Relaxed structures from a DFT study of an adlayer of Cp on Si-terminated C54-TiSi2(111)

They can include metastable forms and reference structures, such as a clean host or a free molecule. Learned potentials proposed many of the starting structures, and made any amorphous part.

A slab (C15H15Si48Ti24), relaxed in rev-vdW-DF2 with the first 30 atoms held:
102
Lattice="11.8869 0 0 -3.2621 11.4608 0 0 0 25" pbc="T T F"
Si 0.07 2.651 6
Si 6.014 2.651 6
Si 2.945 6.471 6
Si 8.889 6.471 6
Si -0.123 10.292 6
Si 5.82 10.292 6
Si 3.042 1.896 6.934
Si 8.986 1.896 6.934
Si -0.026 5.716 6.934
Si 5.917 5.716 6.934
Si 2.849 9.536 6.934
Si 8.792 9.536 6.934
Ti 5.072 0.384 7.256
Ti 11.016 0.384 7.256
Ti 2.004 4.204 7.256
Ti 7.947 4.204 7.256
Ti -1.065 8.024 7.256
Ti 4.879 8.024 7.256
Ti -0.968 3.448 8.19
Ti 4.975 3.448 8.19
Ti 1.907 7.269 8.19
Ti 7.85 7.269 8.19
Ti -1.162 11.089 8.19
Ti 4.782 11.089 8.19
Si 1.062 1.936 8.512
Si 7.005 1.936 8.512
Si 3.937 5.757 8.512
Si 9.88 5.757 8.512
Si 0.868 9.577 8.512
Si 6.812 9.577 8.512
Si 3.982 1.202 9.438
Si 9.934 1.219 9.466
Si 0.934 5.037 9.463
Si 6.862 5.036 9.461
Si -2.141 8.861 9.46
Si 3.801 8.866 9.458
Si 2.929 3.456 9.72
Si 8.853 3.463 9.743
Si -0.143 7.29 9.739
Si 5.791 7.295 9.747
Si 2.733 11.098 9.716
Si 8.679 11.098 9.725
Si 2.856 6.557 10.537
Si 8.795 6.551 10.514
Si -0.024 2.701 10.555
Si 5.882 2.7 10.562
Si -0.254 10.346 10.569
Si 5.693 10.358 10.568
Ti 2.019 1.19 11.11
Ti -1.069 4.991 11.131
Ti 4.872 4.987 11.12
Ti 7.934 1.203 11.155
Ti 1.801 8.842 11.177
Ti 7.746 8.848 11.177
Ti 4.923 0.372 11.875
Ti 10.903 0.393 11.904
Ti 1.901 4.213 11.906
Ti 7.816 4.193 11.99
Ti -1.147 8.089 11.962
Ti 4.768 8.075 11.994
Si 3.954 2.724 12.237
Si 9.832 2.708 12.193
Si 0.796 6.524 12.193
Si 6.727 6.533 12.175
Si -2.173 10.412 12.246
Si 3.759 10.405 12.227
Si 9.04 6.404 12.84
Si 0.263 2.528 12.921
Si 3.11 6.312 12.876
Si 6.239 2.371 13.01
Si 0.147 10.136 13.093
Si 6.089 10.147 13.069
H 7.009 4.87 14.674
H 3.968 8.535 14.735
C 7.384 3.857 14.797
H -1.919 8.464 14.784
H 9.579 4.126 14.888
C 5.043 8.478 14.906
C 6.538 2.673 15.015
C 8.714 3.469 14.964
C -0.845 8.456 14.961
H -0.372 6.307 15.15
H 5.391 6.314 15.113
C 5.783 7.33 15.149
C 5.937 9.636 15.052
C -0.006 9.657 15.081
C -0.047 7.346 15.195
C 8.744 2.086 15.341
C 7.448 1.614 15.406
H 5.525 2.755 15.419
H 9.652 1.509 15.509
C 7.119 7.71 15.516
C 1.275 7.793 15.54
C 7.211 9.085 15.488
C 1.301 9.17 15.505
H -0.418 10.585 15.499
H 5.566 10.573 15.483
H 7.133 0.599 15.645
H 8.093 9.682 15.716
H 2.157 9.809 15.716
H 7.924 7.02 15.77
H 2.115 7.142 15.779

A slab (C15H15Si48Ti24), relaxed in rev-vdW-DF2 with the first 30 atoms held:
102
Lattice="11.8869 0 0 -3.2621 11.4608 0 0 0 25" pbc="T T F"
Si 0.07 2.651 6
Si 6.014 2.651 6
Si 2.945 6.471 6
Si 8.889 6.471 6
Si -0.123 10.292 6
Si 5.82 10.292 6
Si 3.042 1.896 6.934
Si 8.986 1.896 6.934
Si -0.026 5.716 6.934
Si 5.917 5.716 6.934
Si 2.849 9.536 6.934
Si 8.792 9.536 6.934
Ti 5.072 0.384 7.256
Ti 11.016 0.384 7.256
Ti 2.004 4.204 7.256
Ti 7.947 4.204 7.256
Ti -1.065 8.024 7.256
Ti 4.879 8.024 7.256
Ti -0.968 3.448 8.19
Ti 4.975 3.448 8.19
Ti 1.907 7.269 8.19
Ti 7.85 7.269 8.19
Ti -1.162 11.089 8.19
Ti 4.782 11.089 8.19
Si 1.062 1.936 8.512
Si 7.005 1.936 8.512
Si 3.937 5.757 8.512
Si 9.88 5.757 8.512
Si 0.868 9.577 8.512
Si 6.812 9.577 8.512
Si 9.921 1.212 9.447
Si 3.987 1.209 9.452
Si 0.922 5.023 9.46
Si 6.855 5.036 9.456
Si -2.134 8.847 9.463
Si 3.807 8.854 9.46
Si 2.918 3.461 9.739
Si 8.859 3.47 9.743
Si -0.138 7.274 9.732
Si 5.796 7.288 9.74
Si 2.734 11.091 9.715
Si 8.674 11.086 9.723
Si 2.833 6.524 10.52
Si 8.781 6.528 10.539
Si -0.046 2.708 10.564
Si 5.908 2.717 10.562
Si -0.246 10.33 10.557
Si 5.68 10.352 10.572
Ti -1.07 4.999 11.112
Ti 4.872 4.994 11.131
Ti 1.812 8.827 11.143
Ti 2.006 1.199 11.16
Ti 7.948 1.214 11.158
Ti 7.734 8.836 11.163
Ti 4.969 0.396 11.876
Ti 10.853 0.386 11.864
Ti -1.177 8.099 11.892
Ti 1.877 4.184 11.985
Ti 7.853 4.212 11.999
Ti 4.783 8.091 11.96
Si 3.975 2.726 12.204
Si 9.935 2.737 12.214
Si 0.747 6.545 12.245
Si 6.74 6.536 12.19
Si 3.771 10.408 12.237
Si -2.303 10.385 12.27
Si 3.072 6.426 12.85
Si 9.075 6.458 12.885
Si 0.032 10.267 12.927
Si 0.321 2.336 13.024
Si 6.259 2.387 13.014
Si 6.094 10.138 13.093
H 1.025 4.83 14.745
H 7.066 4.901 14.683
C 1.433 3.825 14.829
C 7.429 3.882 14.8
H 9.621 4.128 14.903
H 3.615 4.161 14.898
H 3.996 8.657 14.92
C 0.627 2.609 15.026
C 6.565 2.71 15.01
C 2.776 3.47 14.965
C 8.751 3.476 14.973
C 5.072 8.549 15.046
C 6.033 9.663 15.076
C 2.851 2.076 15.297
C 8.758 2.089 15.339
H 5.324 6.377 15.285
C 5.765 7.373 15.269
H 3.765 1.499 15.424
C 1.573 1.564 15.369
C 7.457 1.635 15.399
H 5.564 2.814 15.435
C 7.313 9.052 15.431
H 9.649 1.483 15.499
H -0.372 2.659 15.467
C 7.146 7.69 15.52
H 8.249 9.597 15.548
H 5.744 10.618 15.531
H 1.305 0.527 15.569
H 7.131 0.62 15.625
H 7.931 6.966 15.737

A slab (C20H20Si48Ti24), relaxed in rev-vdW-DF2 with the first 30 atoms held:
112
Lattice="11.8869 0 0 -3.2621 11.4608 0 0 0 25" pbc="T T F"
Si 0.07 2.651 6
Si 6.014 2.651 6
Si 2.945 6.471 6
Si 8.889 6.471 6
Si -0.123 10.292 6
Si 5.82 10.292 6
Si 3.042 1.896 6.934
Si 8.986 1.896 6.934
Si -0.026 5.716 6.934
Si 5.917 5.716 6.934
Si 2.849 9.536 6.934
Si 8.792 9.536 6.934
Ti 5.072 0.384 7.256
Ti 11.016 0.384 7.256
Ti 2.004 4.204 7.256
Ti 7.947 4.204 7.256
Ti -1.065 8.024 7.256
Ti 4.879 8.024 7.256
Ti -0.968 3.448 8.19
Ti 4.975 3.448 8.19
Ti 1.907 7.269 8.19
Ti 7.85 7.269 8.19
Ti -1.162 11.089 8.19
Ti 4.782 11.089 8.19
Si 1.062 1.936 8.512
Si 7.005 1.936 8.512
Si 3.937 5.757 8.512
Si 9.88 5.757 8.512
Si 0.868 9.577 8.512
Si 6.812 9.577 8.512
Si 3.975 1.212 9.449
Si 9.919 1.212 9.449
Si 0.92 5.034 9.462
Si 6.863 5.034 9.462
Si -2.138 8.86 9.463
Si 3.806 8.86 9.463
Si 2.918 3.468 9.741
Si 8.862 3.468 9.741
Si -0.145 7.29 9.74
Si 5.799 7.29 9.74
Si 2.734 11.095 9.716
Si 8.677 11.095 9.716
Si 2.848 6.549 10.525
Si 8.791 6.549 10.525
Si -0.044 2.705 10.562
Si 5.899 2.706 10.562
Si -0.259 10.351 10.571
Si 5.684 10.35 10.571
Ti -1.069 4.991 11.129
Ti 4.874 4.991 11.129
Ti 2.005 1.209 11.165
Ti 7.949 1.209 11.165
Ti 1.796 8.848 11.18
Ti 7.74 8.848 11.18
Ti 4.937 0.374 11.871
Ti 10.88 0.374 11.872
Ti 1.894 4.187 11.989
Ti 7.837 4.187 11.989
Ti -1.153 8.094 11.955
Ti 4.791 8.094 11.955
Si 3.979 2.72 12.211
Si 9.922 2.72 12.211
Si 0.79 6.529 12.187
Si 6.734 6.529 12.187
Si -2.183 10.408 12.24
Si 3.76 10.408 12.24
Si 3.109 6.403 12.854
Si 9.053 6.403 12.854
Si 0.304 2.374 13.02
Si 6.248 2.374 13.019
Si 0.135 10.157 13.094
Si 6.078 10.156 13.094
H 1.076 4.894 14.693
H 7.021 4.894 14.693
C 1.437 3.877 14.825
C 7.382 3.877 14.825
H -1.957 8.576 14.828
H 3.987 8.572 14.828
H 3.628 4.126 14.922
H 9.572 4.125 14.922
C 0.578 2.703 15.03
C 6.522 2.703 15.03
C 2.76 3.473 14.998
C 8.704 3.473 14.998
C -0.885 8.533 15.011
C 5.059 8.53 15.011
C 0.004 9.699 15.089
C 5.947 9.698 15.089
H -0.516 6.378 15.25
H 5.431 6.376 15.251
C -0.133 7.399 15.26
C 5.813 7.397 15.26
C 1.47 1.63 15.421
C 7.413 1.63 15.421
C 2.772 2.087 15.363
C 8.715 2.086 15.364
H -0.432 2.798 15.436
H 5.512 2.799 15.436
H 3.664 1.484 15.526
H 9.607 1.483 15.528
C 1.298 9.166 15.503
C 7.241 9.166 15.504
H -0.358 10.644 15.511
H 5.583 10.642 15.51
H 1.144 0.616 15.649
H 7.086 0.616 15.65
C 1.214 7.793 15.572
C 7.159 7.793 15.573
H 2.183 9.773 15.688
H 8.126 9.774 15.689
H 2.029 7.113 15.819
H 7.975 7.114 15.82

A slab (C20H20Si48Ti24), relaxed in rev-vdW-DF2 with the first 30 atoms held:
112
Lattice="11.8869 0 0 -3.2621 11.4608 0 0 0 25" pbc="T T F"
Si 0.07 2.651 6
Si 6.014 2.651 6
Si 2.945 6.471 6
Si 8.889 6.471 6
Si -0.123 10.292 6
Si 5.82 10.292 6
Si 3.042 1.896 6.934
Si 8.986 1.896 6.934
Si -0.026 5.716 6.934
Si 5.917 5.716 6.934
Si 2.849 9.536 6.934
Si 8.792 9.536 6.934
Ti 5.072 0.384 7.256
Ti 11.016 0.384 7.256
Ti 2.004 4.204 7.256
Ti 7.947 4.204 7.256
Ti -1.065 8.024 7.256
Ti 4.879 8.024 7.256
Ti -0.968 3.448 8.19
Ti 4.975 3.448 8.19
Ti 1.907 7.269 8.19
Ti 7.85 7.269 8.19
Ti -1.162 11.089 8.19
Ti 4.782 11.089 8.19
Si 1.062 1.936 8.512
Si 7.005 1.936 8.512
Si 3.937 5.757 8.512
Si 9.88 5.757 8.512
Si 0.868 9.577 8.512
Si 6.812 9.577 8.512
Si 3.97 1.213 9.458
Si 9.914 1.212 9.458
Si 0.919 5.024 9.458
Si 6.863 5.023 9.458
Si -2.139 8.849 9.457
Si 3.804 8.849 9.457
Si -0.144 7.264 9.714
Si 5.799 7.264 9.714
Si 2.729 11.095 9.723
Si 8.672 11.095 9.723
Si 2.927 3.47 9.754
Si 8.871 3.47 9.754
Si 2.83 6.516 10.546
Si 8.773 6.516 10.546
Si -0.032 2.715 10.569
Si 5.911 2.715 10.569
Si -0.268 10.344 10.554
Si 5.676 10.344 10.554
Ti -1.062 5.002 11.132
Ti 4.881 5.003 11.132
Ti 2.016 1.199 11.2
Ti 7.959 1.198 11.2
Ti 1.793 8.844 11.155
Ti 7.737 8.844 11.155
Ti 4.954 0.383 11.904
Ti 10.898 0.383 11.905
Ti -1.161 8.084 11.869
Ti 4.782 8.084 11.869
Ti 1.905 4.225 11.995
Ti 7.848 4.225 11.995
Si 3.978 2.732 12.238
Si 9.921 2.731 12.237
Si 0.794 6.56 12.2
Si 6.738 6.56 12.2
Si -2.205 10.368 12.234
Si 3.737 10.367 12.235
Si 3.118 6.497 12.894
Si 9.062 6.496 12.894
Si 0.319 2.413 13.028
Si 6.263 2.411 13.028
Si 0.08 10.129 13.042
Si 6.022 10.128 13.04
H 0.956 5 14.593
H 6.905 4.998 14.592
C 1.377 4.012 14.77
C 7.325 4.009 14.77
H 3.55 4.389 14.921
H 9.498 4.383 14.921
C 0.574 2.805 15.032
C 6.52 2.804 15.032
C 2.714 3.696 15.007
C 8.661 3.692 15.007
H 5.233 0.229 15.128
H 11.17 0.242 15.115
C 0.301 10.158 15.052
C 6.245 10.163 15.051
C 1.669 10.653 15.267
C 7.612 10.666 15.256
H -0.441 2.887 15.429
H 5.505 2.888 15.429
H -0.509 8.065 15.39
H 5.448 8.067 15.396
C 0.347 8.739 15.412
C 6.3 8.745 15.412
H -0.549 10.783 15.352
H 5.392 10.783 15.35
C 1.513 1.819 15.531
C 7.457 1.817 15.532
C 2.786 2.343 15.476
C 8.731 2.339 15.477
C 2.465 9.589 15.621
C 8.416 9.606 15.607
H 3.695 1.807 15.741
H 9.639 1.802 15.744
C 1.65 8.408 15.71
C 7.607 8.421 15.702
H -2.397 9.639 15.777
H 3.538 9.614 15.799
H 1.241 0.82 15.863
H 7.184 0.818 15.865
H 2.013 7.415 15.973
H 7.977 7.43 15.965

A slab (C20H20Si48Ti24), relaxed in rev-vdW-DF2 with the first 30 atoms held:
112
Lattice="11.8869 0 0 -3.2621 11.4608 0 0 0 25" pbc="T T F"
Si 0.07 2.651 6
Si 6.014 2.651 6
Si 2.945 6.471 6
Si 8.889 6.471 6
Si -0.123 10.292 6
Si 5.82 10.292 6
Si 3.042 1.896 6.934
Si 8.986 1.896 6.934
Si -0.026 5.716 6.934
Si 5.917 5.716 6.934
Si 2.849 9.536 6.934
Si 8.792 9.536 6.934
Ti 5.072 0.384 7.256
Ti 11.016 0.384 7.256
Ti 2.004 4.204 7.256
Ti 7.947 4.204 7.256
Ti -1.065 8.024 7.256
Ti 4.879 8.024 7.256
Ti -0.968 3.448 8.19
Ti 4.975 3.448 8.19
Ti 1.907 7.269 8.19
Ti 7.85 7.269 8.19
Ti -1.162 11.089 8.19
Ti 4.782 11.089 8.19
Si 1.062 1.936 8.512
Si 7.005 1.936 8.512
Si 3.937 5.757 8.512
Si 9.88 5.757 8.512
Si 0.868 9.577 8.512
Si 6.812 9.577 8.512
Si 3.977 1.21 9.449
Si 9.921 1.211 9.449
Si 0.921 5.034 9.462
Si 6.864 5.033 9.462
Si -2.136 8.86 9.463
Si 3.807 8.86 9.463
Si 2.919 3.467 9.74
Si 8.863 3.467 9.74
Si -0.143 7.291 9.74
Si 5.801 7.29 9.74
Si 2.736 11.095 9.717
Si 8.679 11.095 9.717
Si 8.794 6.55 10.525
Si 2.851 6.55 10.525
Si -0.042 2.706 10.563
Si 5.902 2.706 10.563
Si -0.257 10.35 10.573
Si 5.687 10.35 10.573
Ti -1.067 4.99 11.128
Ti 4.876 4.99 11.127
Ti 2.007 1.209 11.162
Ti 7.951 1.209 11.161
Ti 1.799 8.848 11.18
Ti 7.742 8.847 11.179
Ti 4.941 0.371 11.872
Ti 10.885 0.372 11.873
Ti 1.899 4.185 11.99
Ti 7.84 4.184 11.99
Ti -1.149 8.092 11.958
Ti 4.795 8.092 11.955
Si 3.986 2.718 12.21
Si 9.928 2.718 12.21
Si 0.795 6.527 12.186
Si 6.737 6.526 12.187
Si -2.177 10.407 12.243
Si 3.768 10.407 12.244
Si 3.114 6.4 12.854
Si 9.056 6.399 12.853
Si 0.313 2.369 13.02
Si 6.258 2.364 13.021
Si 6.09 10.15 13.096
Si 0.144 10.152 13.096
H 1.115 4.886 14.696
H 7.041 4.88 14.698
C 1.472 3.867 14.822
C 7.406 3.863 14.824
H -1.937 8.553 14.826
H 4.008 8.567 14.837
H 3.664 4.106 14.914
H 9.597 4.119 14.913
C 0.608 2.696 15.027
C 6.551 2.685 15.029
C 2.793 3.457 14.991
C 8.731 3.463 14.989
C -0.864 8.514 15.009
C 5.08 8.521 15.018
C 0.02 9.684 15.092
C 5.973 9.686 15.093
H -0.487 6.36 15.245
H 5.445 6.366 15.256
C -0.108 7.382 15.258
C 5.83 7.385 15.266
C 1.497 1.619 15.414
C 7.449 1.614 15.412
C 2.8 2.07 15.354
C 8.749 2.075 15.351
H -0.398 2.797 15.442
H 5.545 2.777 15.446
H 3.69 1.463 15.513
H 9.644 1.474 15.508
C 7.266 9.149 15.505
C 1.314 9.155 15.508
H -0.348 10.626 15.514
H 5.614 10.631 15.517
H 1.166 0.606 15.641
H 7.127 0.599 15.638
C 1.237 7.782 15.575
C 7.179 7.777 15.576
H 2.196 9.766 15.697
H 8.153 9.754 15.689
H 2.054 7.106 15.824
H 7.992 7.095 15.823

A slab (C25H25Si48Ti24), relaxed in rev-vdW-DF2 with the first 30 atoms held:
122
Lattice="11.8869 0 0 -3.2621 11.4608 0 0 0 25" pbc="T T F"
Si 0.07 2.651 6
Si 6.014 2.651 6
Si 2.945 6.471 6
Si 8.889 6.471 6
Si -0.123 10.292 6
Si 5.82 10.292 6
Si 3.042 1.896 6.934
Si 8.986 1.896 6.934
Si -0.026 5.716 6.934
Si 5.917 5.716 6.934
Si 2.849 9.536 6.934
Si 8.792 9.536 6.934
Ti 5.072 0.384 7.256
Ti 11.016 0.384 7.256
Ti 2.004 4.204 7.256
Ti 7.947 4.204 7.256
Ti -1.065 8.024 7.256
Ti 4.879 8.024 7.256
Ti -0.968 3.448 8.19
Ti 4.975 3.448 8.19
Ti 1.907 7.269 8.19
Ti 7.85 7.269 8.19
Ti -1.162 11.089 8.19
Ti 4.782 11.089 8.19
Si 1.062 1.936 8.512
Si 7.005 1.936 8.512
Si 3.937 5.757 8.512
Si 9.88 5.757 8.512
Si 0.868 9.577 8.512
Si 6.812 9.577 8.512
Si 0.918 5.023 9.44
Si -2.155 8.844 9.444
Si 3.985 1.203 9.468
Si 9.935 1.204 9.453
Si 6.87 5.021 9.457
Si 3.771 8.848 9.453
Si 2.924 3.441 9.719
Si 8.88 3.446 9.709
Si -0.14 7.275 9.723
Si 8.688 11.095 9.727
Si 5.785 7.281 9.751
Si 2.732 11.104 9.762
Si 5.889 2.679 10.543
Si 5.717 10.375 10.546
Si -0.072 2.677 10.577
Si 2.816 6.538 10.553
Si 8.778 6.517 10.572
Si -0.238 10.366 10.572
Ti 7.942 1.191 11.132
Ti -1.056 4.995 11.123
Ti 4.875 5.01 11.149
Ti 7.757 8.823 11.118
Ti 1.982 1.193 11.164
Ti 1.81 8.843 11.187
Ti 10.949 0.433 11.922
Ti 1.829 4.195 11.862
Ti 7.873 4.223 11.865
Ti -1.196 8.008 11.914
Ti 4.955 0.409 12.003
Ti 4.818 8.013 12.044
Si 9.891 2.735 12.224
Si 3.847 2.751 12.217
Si 0.88 6.537 12.207
Si 6.898 6.53 12.223
Si -2.172 10.352 12.22
Si 3.75 10.385 12.236
Si 6.165 2.697 12.891
Si 6.095 10.115 12.9
Si 3.155 6.187 12.973
Si 0.136 10 13.014
Si 0.318 2.515 13.148
Si 9.2 6.16 13.07
H 11.036 0.378 13.972
C 6.963 11.126 14.346
H 3.654 1.128 14.479
H -1.257 5.016 14.621
C 4.208 0.22 14.705
H -0.373 7.56 14.671
H 4.175 8.548 14.728
C 4.456 7.499 14.773
H 8.645 1.197 14.892
C 10.007 5.876 14.907
C 5.745 6.976 14.904
H 6.663 7.556 14.89
H 8.304 9.35 14.86
C 5.554 0.111 15.049
H 6.295 0.905 14.984
C 3.503 6.39 14.953
C 0.3 10.382 14.997
C 9.228 0.332 15.206
C 0.221 2.541 15.157
C 5.643 5.578 15.19
C -1.224 7.159 15.223
C 7.517 10.032 15.185
H 11.011 2.513 15.293
H 6.481 4.896 15.29
C 4.313 5.226 15.254
H -0.735 10.341 15.35
H 3.914 4.227 15.411
H 2.508 6.545 15.384
H 0.676 0.34 15.561
H 0.597 4.754 15.594
C 1.337 9.568 15.609
C 2.518 10.277 15.616
C 0.931 1.381 15.749
C 0.884 3.719 15.772
C 9.007 5.694 15.954
H 1.189 8.556 15.983
H 3.475 9.934 16.002
H 8.394 4.803 16.069
C -1.872 7.724 16.295
C 6.865 10.044 16.39
C 5.918 11.133 16.406
C 1.914 1.837 16.577
C 1.877 3.285 16.601
H -1.659 8.694 16.742
C 8.995 6.812 16.752
H 2.614 1.22 17.142
H 2.531 3.916 17.2
H 7.023 9.338 17.204
H 5.264 11.379 17.242
H 8.334 6.982 17.601

A slab (C25H25Si48Ti24), relaxed in rev-vdW-DF2 with the first 30 atoms held:
122
Lattice="11.8869 0 0 -3.2621 11.4608 0 0 0 25" pbc="T T F"
Si 0.07 2.651 6
Si 6.014 2.651 6
Si 2.945 6.471 6
Si 8.889 6.471 6
Si -0.123 10.292 6
Si 5.82 10.292 6
Si 3.042 1.896 6.934
Si 8.986 1.896 6.934
Si -0.026 5.716 6.934
Si 5.917 5.716 6.934
Si 2.849 9.536 6.934
Si 8.792 9.536 6.934
Ti 5.072 0.384 7.256
Ti 11.016 0.384 7.256
Ti 2.004 4.204 7.256
Ti 7.947 4.204 7.256
Ti -1.065 8.024 7.256
Ti 4.879 8.024 7.256
Ti -0.968 3.448 8.19
Ti 4.975 3.448 8.19
Ti 1.907 7.269 8.19
Ti 7.85 7.269 8.19
Ti -1.162 11.089 8.19
Ti 4.782 11.089 8.19
Si 1.062 1.936 8.512
Si 7.005 1.936 8.512
Si 3.937 5.757 8.512
Si 9.88 5.757 8.512
Si 0.868 9.577 8.512
Si 6.812 9.577 8.512
Si 0.919 5.023 9.44
Si -2.155 8.844 9.444
Si 3.984 1.203 9.468
Si 9.936 1.204 9.453
Si 6.869 5.021 9.458
Si 3.771 8.848 9.454
Si 2.924 3.441 9.72
Si 8.88 3.446 9.708
Si -0.14 7.274 9.723
Si 8.688 11.095 9.727
Si 5.785 7.28 9.751
Si 2.731 11.104 9.762
Si 5.887 2.679 10.544
Si 5.716 10.375 10.544
Si -0.071 2.679 10.577
Si 2.813 6.536 10.553
Si 8.775 6.517 10.572
Si -0.24 10.365 10.573
Ti 7.941 1.192 11.132
Ti -1.056 4.996 11.12
Ti 7.756 8.824 11.118
Ti 1.982 1.193 11.163
Ti 4.875 5.011 11.151
Ti 1.809 8.843 11.187
Ti 10.949 0.436 11.922
Ti 1.829 4.198 11.863
Ti 7.872 4.223 11.865
Ti -1.2 8.009 11.908
Ti 4.952 0.406 12.004
Ti 4.819 8.016 12.043
Si 9.891 2.737 12.222
Si 3.844 2.751 12.22
Si 0.873 6.538 12.213
Si 6.9 6.531 12.226
Si -2.174 10.352 12.222
Si 3.748 10.386 12.237
Si 6.161 2.697 12.892
Si 6.093 10.118 12.899
Si 3.152 6.196 12.972
Si 0.133 9.994 13.015
Si 9.204 6.154 13.068
Si 0.318 2.518 13.15
H 11.028 0.384 13.973
C 6.948 11.14 14.345
H 3.632 1.112 14.482
H -1.211 5.034 14.595
C 4.19 0.206 14.707
H -0.447 7.614 14.726
H 4.202 8.561 14.725
C 4.468 7.508 14.775
H 8.632 1.221 14.867
C 10.012 5.856 14.899
C 5.748 6.968 14.918
H 6.675 7.535 14.904
H 8.275 9.36 14.88
C 5.538 0.103 15.047
H 6.274 0.901 14.98
C 3.498 6.413 14.951
C 0.288 10.365 15.002
C 9.209 0.355 15.192
C 0.221 2.536 15.159
C 5.624 5.574 15.208
C 7.489 10.047 15.195
H 11.011 2.51 15.294
H 6.454 4.882 15.322
C 4.289 5.239 15.262
C -1.282 7.159 15.258
H 3.875 4.247 15.421
H 2.503 6.584 15.374
H -0.746 10.318 15.356
H 0.673 0.332 15.547
H 0.598 4.746 15.617
C 1.331 9.556 15.61
C 2.509 10.27 15.614
C 0.928 1.371 15.745
C 0.884 3.709 15.786
C 9.006 5.601 15.925
H 8.429 4.682 16
H 1.187 8.545 15.987
H 3.468 9.931 15.998
C -1.972 7.666 16.332
C 6.827 10.07 16.394
C 5.885 11.164 16.395
C 1.909 1.82 16.58
C 1.873 3.267 16.614
C 8.929 6.698 16.749
H -1.811 8.635 16.804
H 2.606 1.198 17.143
H 2.525 3.893 17.221
H 6.974 9.368 17.214
H 5.225 11.42 17.223
H 8.245 6.82 17.587

A slab (C25H25Si48Ti24), relaxed in rev-vdW-DF2 with the first 30 atoms held:
122
Lattice="11.8869 0 0 -3.2621 11.4608 0 0 0 25" pbc="T T F"
Si 0.07 2.651 6
Si 6.014 2.651 6
Si 2.945 6.471 6
Si 8.889 6.471 6
Si -0.123 10.292 6
Si 5.82 10.292 6
Si 3.042 1.896 6.934
Si 8.986 1.896 6.934
Si -0.026 5.716 6.934
Si 5.917 5.716 6.934
Si 2.849 9.536 6.934
Si 8.792 9.536 6.934
Ti 5.072 0.384 7.256
Ti 11.016 0.384 7.256
Ti 2.004 4.204 7.256
Ti 7.947 4.204 7.256
Ti -1.065 8.024 7.256
Ti 4.879 8.024 7.256
Ti -0.968 3.448 8.19
Ti 4.975 3.448 8.19
Ti 1.907 7.269 8.19
Ti 7.85 7.269 8.19
Ti -1.162 11.089 8.19
Ti 4.782 11.089 8.19
Si 1.062 1.936 8.512
Si 7.005 1.936 8.512
Si 3.937 5.757 8.512
Si 9.88 5.757 8.512
Si 0.868 9.577 8.512
Si 6.812 9.577 8.512
Si 3.984 1.203 9.443
Si 3.783 8.852 9.443
Si 9.906 1.207 9.454
Si 0.916 5.023 9.456
Si 6.863 5.025 9.465
Si -2.142 8.851 9.453
Si 2.931 3.452 9.731
Si -0.135 7.271 9.72
Si 5.802 7.259 9.696
Si 2.742 11.096 9.724
Si 8.87 3.468 9.762
Si 8.658 11.102 9.755
Si 8.776 6.502 10.547
Si -0.034 2.726 10.551
Si 5.901 2.738 10.57
Si 2.787 6.506 10.559
Si -0.227 10.328 10.566
Si 5.68 10.364 10.566
Ti 2.018 1.166 11.128
Ti -1.066 5.005 11.145
Ti 7.747 8.829 11.125
Ti 7.933 1.213 11.174
Ti 4.846 5.025 11.161
Ti 1.825 8.83 11.198
Ti 4.723 8.034 11.81
Ti 4.97 0.373 11.89
Ti 1.938 4.256 11.944
Ti -1.136 8.071 11.885
Ti 7.838 4.239 12.008
Ti 10.928 0.362 12.066
Si 3.964 2.706 12.206
Si 9.892 2.746 12.229
Si 0.839 6.548 12.24
Si 6.724 6.573 12.177
Si -2.161 10.349 12.197
Si 3.783 10.368 12.257
Si 0.363 2.451 12.904
Si 9.028 6.556 12.9
Si 6.267 2.37 13.012
Si 6.078 9.916 12.982
Si 3.156 6.359 13.052
Si 0.122 10.105 13.09
H 1.901 4.277 14.052
C 1.255 3.4 14.39
H 6.495 5.009 14.434
H 9.737 0.811 14.592
C 7.052 4.111 14.682
C 6.984 11.318 14.696
H 0.494 0.426 14.839
H 2.928 1.914 14.782
H 3.067 7.978 14.879
C 8.362 11.108 14.873
C 6.407 2.817 14.985
C 8.395 4.012 15.034
H 9.126 4.814 14.968
C 3.308 6.908 14.97
H 5.576 6.998 15.046
C 6.302 10.041 14.999
H 4.91 0.706 15.087
H -0.578 4.561 15.054
C 0.195 10.418 15.067
C 2.037 2.408 15.164
H -0.745 10.982 15.18
C 0.171 3.813 15.31
C 8.566 9.763 15.308
H 5.374 2.803 15.354
C 7.344 9.133 15.415
H 5.28 9.996 15.387
C 1.416 11.166 15.441
C 4.665 6.572 15.459
H -2.358 9.305 15.512
C 7.446 2.009 15.601
C 8.626 2.719 15.607
H 7.185 8.105 15.735
C 2.404 6.115 15.826
H 1.319 6.158 15.769
H -0.441 8.348 15.787
C 0.292 9.153 15.824
H 7.309 0.987 15.949
H 9.588 2.371 15.974
C 2.164 10.393 16.287
C 1.443 2.236 16.384
C 4.557 5.631 16.443
C 0.287 3.099 16.472
C 1.463 9.153 16.532
C 3.154 5.349 16.673
H 3.125 10.653 16.73
H 5.385 5.158 16.972
H 1.774 1.547 17.161
H 1.826 8.348 17.168
H -0.38 3.163 17.331
H 2.769 4.638 17.402
